Relaxed point defects in MgHgSi2P4 (I-4)

Each is one defect in a periodic cell, named by the atoms that it adds and removes. Nearby atoms may have rearranged, and its site needn't be the most stable one. Unless it was free, the lattice is the bulk crystal's, which may come from another functional.

One interstitial Na atom (Hg6Mg6NaP24Si12, charge +1), relaxed in HSE06:
49
Lattice="2.8372 -8.5116 -5.2141 2.8372 8.5116 -5.2141 8.5116 -2.8372 5.2141" pbc="T T T"
Mg 5.676 0.012 -10.38
Hg 5.677 -2.822 -7.817
Si 8.527 -0.018 -7.819
Hg 5.65 2.831 -7.826
P 7.117 -4.495 -6.491
P 4.24 -1.17 -6.489
P 9.906 -1.177 -6.474
P 7.118 1.168 -6.523
P 4.199 4.485 -6.507
Si 5.721 -5.687 -5.207
Mg 8.529 -2.856 -5.184
Mg 2.866 -2.812 -5.174
Si 5.688 0.004 -5.237
Si 11.34 -0.014 -5.189
Mg 8.448 2.808 -5.164
Si 5.621 5.653 -5.224
P 4.531 1.451 -3.956
P 6.892 -7.152 -3.942
P 4.512 -4.289 -3.944
P 10.166 -4.274 -3.886
P 6.83 -1.441 -3.941
P 12.496 -1.448 -3.913
P 10.177 1.448 -3.945
P 6.819 4.259 -3.933
P 4.506 7.109 -3.931
Si 5.616 -2.83 -2.659
Hg 8.531 -0.024 -2.652
Hg 2.792 0.056 -2.731
Si 11.34 -2.856 -2.594
Si 5.667 2.862 -2.609
Hg 8.215 -5.565 -2.24
P 4.115 -1.736 -1.425
P 9.942 -1.666 -1.287
P 7.127 1.702 -1.348
P 9.982 4.083 -1.334
P 9.965 -7.333 -1.2
P 1.44 1.636 -1.247
P 6.904 -3.858 -1.125
Mg 5.573 -0.15 -0.32
Si 8.585 2.931 -0.055
Si 8.502 -2.769 0.026
Mg 11.335 -0.014 0.001
P 9.642 -4.262 1.247
P 7.331 -1.325 1.287
P 9.697 1.418 1.281
Na 6.815 1.469 1.319
Si 8.511 -5.666 2.6
Hg 5.641 -2.785 2.562
Si 8.583 -0.01 2.689

One interstitial Na atom (Hg6Mg6NaP24Si12, atomic moments summing to 0.4 μB), relaxed in HSE06:
49
Lattice="2.8372 -8.5116 -5.2141 2.8372 8.5116 -5.2141 8.5116 -2.8372 5.2141" pbc="T T T"
Hg 5.67 -2.869 -7.838
P 7.11 -4.539 -6.51
P 4.245 -1.195 -6.497
P 9.895 -1.192 -6.498
P 7.123 1.135 -6.548
P 4.215 4.462 -6.533
Si 5.691 -0.011 -5.256
Si 5.712 -5.749 -5.222
Mg 8.501 -2.868 -5.226
Si 11.348 -0.047 -5.209
Mg 8.496 2.78 -5.245
Si 5.639 5.624 -5.248
Mg 2.848 8.496 -5.212
Mg 2.896 -2.81 -5.127
P 4.54 -4.3 -3.965
P 10.242 -4.2 -3.983
P 6.843 -1.442 -3.953
P 4.532 1.436 -3.979
P 10.199 1.433 -3.966
P 6.848 4.213 -3.973
P 4.493 7.055 -3.952
P 6.845 -7.16 -3.933
P 12.533 -1.449 -3.926
Na 9.456 -6.878 -3.757
Si 5.679 -8.553 -2.656
Si 5.66 -2.864 -2.671
Hg 2.833 0.021 -2.694
Hg 2.85 -5.686 -2.63
Si 11.374 -2.834 -2.597
Hg 8.534 -0.009 -2.647
Si 5.681 2.839 -2.63
Hg 9.053 -5.099 -1.763
P 4.156 -1.771 -1.44
P 9.988 4.036 -1.36
P 9.937 -1.673 -1.29
P 1.44 1.609 -1.302
P 7.094 1.671 -1.318
P 6.936 -3.894 -1.173
P 10.077 -7.437 -1.134
Mg 5.491 -0.12 -0.251
Si 8.574 2.903 -0.079
Si 8.445 -2.739 0.029
Mg 11.331 -0.013 -0.009
P 9.638 -4.243 1.23
P 7.272 -1.295 1.28
P 9.665 1.4 1.266
Si 8.546 -5.671 2.57
Hg 5.634 -2.822 2.569
Si 8.563 -0.041 2.655

One interstitial Na atom (Hg6Mg6NaP24Si12, charge -1), loosely relaxed in HSE06:
49
Lattice="2.8372 -8.5116 -5.2141 2.8372 8.5116 -5.2141 8.5116 -2.8372 5.2141" pbc="T T T"
Si 8.501 -0.052 -7.873
Hg 5.631 -2.871 -7.842
P 7.08 -4.559 -6.523
P 4.24 -1.202 -6.468
P 9.875 -1.197 -6.493
P 7.134 1.133 -6.536
P 4.233 4.462 -6.523
Mg 8.454 -2.868 -5.25
Si 5.695 -0.009 -5.251
Si 5.686 -5.756 -5.213
Si 11.364 -0.082 -5.208
Si 5.645 5.625 -5.229
Mg 2.865 -2.83 -5.115
P 10.268 -4.147 -4.112
P 6.813 -7.19 -3.955
P 4.53 -4.293 -3.96
P 4.519 1.448 -3.996
P 10.221 1.426 -3.976
P 6.868 4.197 -3.98
P 4.462 7.049 -3.952
P 12.54 -1.475 -3.91
P 6.84 -1.438 -3.94
Na 9.371 -6.742 -3.669
Hg 2.86 0.036 -2.656
Hg 2.849 -5.704 -2.639
Si 5.656 -2.867 -2.648
Si 11.353 -2.866 -2.593
Hg 8.547 0.006 -2.644
Si 5.673 2.84 -2.642
Hg 9.382 -4.894 -1.658
P 4.159 -1.766 -1.419
P 9.986 4.002 -1.384
P 6.971 -3.94 -1.262
P 9.931 -1.679 -1.287
P 1.432 1.614 -1.315
P 7.068 1.667 -1.315
P 10.067 -7.489 -1.141
Mg 5.508 -0.121 -0.216
Mg 5.704 -5.718 -0.059
Si 8.553 2.901 -0.102
Si 8.428 -2.782 0.008
Mg 11.31 -0.001 -0.015
P 9.651 -4.227 1.284
P 7.26 -1.317 1.264
P 9.63 1.392 1.261
Si 8.575 -5.677 2.568
Hg 5.63 -2.82 2.582
Si 8.525 -0.063 2.646
Mg 8.505 -2.863 5.183
